Relaxed surfaces of Fe5GeB2 (I4/mcm)

Miller indices refer to the conventional cell with roughly a = 5.6 Å, c = 10.5 Å. A slab's termination, or an adsorbate's site, needn't be the most stable one. Unless it was free, the lattice is the bulk crystal's, which may come from another functional.

A (001) slab (8 B, 20 Fe and 4 Ge atoms, net moment 47 μB), relaxed in r2SCAN+rVV10:
32
Lattice="5.5822 0 0 0 5.5822 0 0 0 24.5913" pbc="T T F"
Ge 0 0 7.021
Fe 3.774 0.998 8.338
Fe 0.998 1.809 8.338
Fe 4.584 3.774 8.338
Fe 1.809 4.584 8.338
B 2.132 0.647 9.642
B 4.935 2.132 9.642
B 0.647 3.45 9.642
B 3.45 4.935 9.642
Fe 0 0 9.702
Fe 2.791 2.791 9.685
Fe 3.705 0.917 11.11
Fe 0.917 1.878 11.11
Fe 4.665 3.705 11.11
Fe 1.878 4.665 11.11
Ge 0 0 12.287
Ge 2.791 2.791 12.304
Fe 1.874 0.914 13.481
Fe 4.669 1.874 13.481
Fe 0.914 3.708 13.481
Fe 3.708 4.669 13.481
Fe 0 0 14.906
B 3.438 0.659 14.95
B 0.659 2.144 14.95
Fe 2.791 2.791 14.889
B 4.923 3.438 14.95
B 2.144 4.923 14.95
Fe 1.793 0.983 16.254
Fe 4.6 1.793 16.254
Fe 0.983 3.789 16.254
Fe 3.789 4.6 16.254
Ge 2.791 2.791 17.571

A (001) slab (8 B, 20 Fe and 4 Ge atoms, net moment 46.9 μB), relaxed in r2SCAN+rVV10 with the first 16 atoms held:
32
Lattice="5.5822 0 0 0 5.5822 0 0 0 23.3873" pbc="T T F"
Fe 0 0 9.683
B 3.451 0.66 9.683
B 0.66 2.131 9.683
Fe 2.791 2.791 9.683
B 4.922 3.451 9.683
B 2.131 4.922 9.683
Fe 1.864 0.927 11.092
Fe 4.655 1.864 11.092
Fe 0.927 3.718 11.092
Fe 3.718 4.655 11.092
Ge 0 0 12.296
Ge 2.791 2.791 12.296
Fe 3.718 0.927 13.5
Fe 0.927 1.864 13.5
Fe 4.655 3.718 13.5
Fe 1.864 4.655 13.5
Ge 0 0 6.989
Ge 2.791 2.791 6.989
Fe 1.8 0.991 8.319
Fe 4.592 1.8 8.319
Fe 0.991 3.782 8.319
Fe 3.782 4.592 8.319
Fe 0 0 14.922
Fe 2.791 2.791 14.922
B 2.137 0.654 14.951
B 4.928 2.137 14.951
B 0.654 3.445 14.951
B 3.445 4.928 14.951
Fe 3.778 0.987 16.251
Fe 0.987 1.804 16.251
Fe 4.595 3.778 16.251
Fe 1.804 4.595 16.251

A (112) slab (16 B, 40 Fe and 8 Ge atoms, net moment 95.3 μB), relaxed in r2SCAN+rVV10 with the first 25 atoms held:
64
Lattice="6.5489 0 0 0 7.8944 0 0 0 26.418" pbc="T T F"
Fe 1.856 4.61 10.945
Fe 1.856 7.232 10.945
B 3.543 5.921 11.049
Fe 4.895 1.974 11.597
Ge 6.255 0 11.794
B 2.98 1.04 11.794
B 2.98 2.907 11.794
Ge 6.255 3.947 11.794
Fe 1.066 1.974 11.992
B 2.418 5.921 12.539
Fe 4.104 4.61 12.644
Fe 4.104 7.232 12.644
Fe 0.267 5.921 13.049
Fe 1.791 0 13.369
Fe 1.791 3.947 13.369
Fe 3.314 1.974 13.69
Fe 6.026 0.662 14.095
Fe 6.026 3.285 14.095
B 1.164 1.974 14.199
Fe 2.516 5.921 14.747
Ge 3.876 0 14.944
Ge 3.876 3.947 14.944
B 0.601 4.987 14.944
B 0.601 6.854 14.944
Fe 5.236 5.921 15.141
Fe 6.516 3.963 7.217
Fe 6.516 7.879 7.217
Fe 1.437 1.974 7.657
B 5.923 1.974 7.757
Fe 4.326 0.656 7.983
Fe 4.326 3.292 7.983
Ge 2.158 4.139 8.255
Ge 2.158 7.703 8.255
B 5.322 5.03 8.603
B 5.322 6.811 8.603
Fe 0.678 5.921 8.796
Fe 3.483 5.921 9.004
Fe 0.047 0.663 9.515
B 4.865 1.974 9.461
Fe 0.047 3.285 9.515
Fe 2.565 1.974 9.84
Fe 4.185 0.021 10.267
Fe 4.185 3.926 10.267
Fe 5.67 5.921 10.604
B 0.076 1.974 15.664
Fe 1.721 0.619 15.857
Fe 1.721 3.328 15.857
Fe 4.493 1.974 16.084
Fe 5.955 3.968 16.494
Fe 5.955 7.873 16.494
Fe 1.027 5.921 16.893
B 5.281 5.921 17.257
Fe 3.569 4.503 17.373
Fe 3.569 7.338 17.373
Fe 0.075 1.974 17.779
Fe 2.849 1.974 17.78
B 4.762 1.106 18.069
B 4.762 2.841 18.069
Ge 1.44 0.165 18.444
Ge 1.44 3.783 18.444
Fe 5.743 4.532 18.789
B 4.278 5.921 18.753
Fe 5.743 7.31 18.789
Fe 2.258 5.921 19.005

A (102) slab (24 B, 60 Fe and 12 Ge atoms, net moment 143.9 μB), relaxed in r2SCAN+rVV10:
96
Lattice="5.5822 0 0 0 15.293 0 0 0 24.5797" pbc="T T F"
B 3.552 0.429 7.198
Ge 2.697 3.87 7.18
B 2.03 8.076 7.198
Ge 2.885 11.516 7.18
Fe 1.695 6.019 7.292
Fe 3.887 13.665 7.292
Fe 4.483 2.281 7.382
Fe 1.099 9.927 7.382
Fe 0.056 0.058 7.599
Fe 5.527 7.705 7.599
Fe 4.586 5.394 7.782
B 3.416 7.199 7.771
Fe 0.996 13.04 7.782
B 2.166 14.846 7.771
Fe 2.08 1.672 8.094
Fe 3.502 9.319 8.094
Fe 0.953 3.993 8.948
Fe 4.63 11.639 8.948
B 0.591 6.098 9.006
B 4.992 13.744 9.006
Fe 3.776 0.277 9.298
Fe 1.807 7.924 9.298
Ge 0.069 1.811 9.416
Fe 2.786 5.617 9.408
Ge 5.513 9.458 9.416
Fe 2.796 13.263 9.408
Fe 3.693 3.272 9.564
Fe 1.889 10.918 9.564
Fe 4.615 7.263 9.847
Fe 0.967 14.909 9.847
B 4.907 5.112 9.881
B 0.675 12.758 9.881
B 2.132 4.042 10.845
B 3.45 11.688 10.845
Fe 1.876 1.918 10.988
Fe 3.707 9.565 10.988
Fe 0.936 5.864 11.069
Fe 4.646 13.51 11.069
Fe 0.012 3.554 11.298
Fe 5.571 11.2 11.298
Ge 2.789 7.373 11.392
Ge 2.793 15.02 11.392
Fe 4.671 1.248 11.589
Fe 0.911 8.895 11.589
Fe 3.723 5.183 11.686
Fe 1.859 12.83 11.686
B 3.465 3.08 11.758
B 2.117 10.727 11.758
B 0.674 2.025 12.821
B 4.908 9.671 12.821
Fe 4.65 7.568 12.894
Fe 0.932 15.215 12.894
Fe 1.88 3.857 12.991
Fe 3.703 11.503 12.991
Ge 0.002 5.378 13.188
Ge 5.58 13.024 13.188
Fe 2.803 1.551 13.282
Fe 2.78 9.198 13.282
Fe 1.855 6.888 13.511
Fe 3.727 14.534 13.511
Fe 4.667 3.187 13.592
Fe 0.915 10.833 13.592
B 4.923 1.063 13.735
B 0.659 8.71 13.735
Fe 3.759 5.489 14.733
B 3.466 7.64 14.699
Fe 1.824 13.135 14.733
B 2.116 15.286 14.699
Fe 0.902 1.833 15.016
Fe 4.68 9.48 15.016
Ge 2.86 3.294 15.164
Fe 0.005 7.135 15.172
Ge 2.722 10.94 15.164
Fe 5.577 14.781 15.172
Fe 0.985 4.828 15.282
Fe 4.598 12.474 15.282
Fe 3.744 1.112 15.632
B 2.201 6.654 15.574
Fe 1.838 8.759 15.632
B 3.382 14.3 15.574
Fe 4.871 3.433 16.486
Fe 0.711 11.079 16.486
B 4.957 5.552 16.808
Fe 3.787 7.358 16.798
B 0.625 13.199 16.808
Fe 1.795 15.004 16.798
Fe 2.847 5.047 16.981
Fe 2.735 12.693 16.981
Fe 1.692 2.824 17.198
Fe 3.89 10.471 17.198
Fe 1.096 6.733 17.287
Fe 4.486 14.379 17.287
Ge 5.488 1.235 17.4
B 0.761 4.676 17.381
Ge 0.094 8.881 17.4
B 4.821 12.322 17.381

A (103) slab (16 B, 40 Fe and 8 Ge atoms, net moment 95.6 μB), relaxed in r2SCAN+rVV10 with the first 24 atoms held:
64
Lattice="5.5822 0 0 -2.7911 9.8702 0 0 0 25.9272" pbc="T T F"
Fe 2.791 0.399 10.764
Fe 1.864 2.726 10.973
B 2.131 9.709 11.114
Fe 4.655 1.931 11.469
Ge 0 4.15 11.503
Fe -0.927 6.369 11.538
B -0.66 8.461 11.893
Fe 1.864 5.574 12.034
Fe 2.791 7.901 12.242
Fe 0.927 0.358 12.45
B 0.66 7.341 12.592
Fe 0.927 9.434 12.946
Ge 2.791 1.782 12.981
Fe 3.718 4.001 13.016
B 3.451 6.093 13.37
Fe 0.927 3.206 13.511
Fe 0 5.533 13.72
Fe -0.927 7.86 13.928
B 2.131 4.973 14.069
Fe 1.864 7.066 14.424
Fe 4.655 1.633 14.493
Ge 2.791 9.285 14.459
B -0.66 3.726 14.848
Fe 1.864 0.838 14.989
Ge 0.03 1.334 7.016
Fe 1.053 3.526 7.275
B 0.722 5.593 7.534
Fe 3.765 2.87 7.645
B -0.655 4.631 7.94
Fe 2.804 5.16 7.88
Fe 1.635 7.396 8.091
Ge -0.147 8.996 8.262
Fe 1.8 1.285 8.658
Fe -0.738 6.654 8.651
B 2.175 3.321 8.966
Fe 4.568 0.5 9.064
Fe -0.023 2.802 9.3
Fe 0.97 5.083 9.578
B 3.45 2.195 9.655
Fe 3.713 4.321 10.023
Ge 2.837 6.565 9.991
Fe -1.819 8.749 10.07
B 0.641 0.955 10.379
Fe 0.904 7.96 10.471
Fe 2.789 3.17 15.208
Fe 3.694 5.479 15.489
B 0.647 2.605 15.564
Fe 0.967 4.683 15.929
Fe 0.916 9.122 15.93
Ge 0.047 6.881 15.971
B 3.448 1.378 16.303
Fe -1.824 8.361 16.39
Fe -0.022 0.769 16.655
Fe 4.6 3.055 16.875
B 2.174 0.254 16.996
Fe 1.773 2.281 17.286
Fe 2.064 6.786 17.302
Ge 2.67 4.431 17.714
Fe -1.167 6.07 17.859
B 2.125 8.8 18.037
Fe 0.003 8.31 18.082
Fe 3.791 0.711 18.287
B -2.063 7.873 18.442
Fe 1.003 0.079 18.688
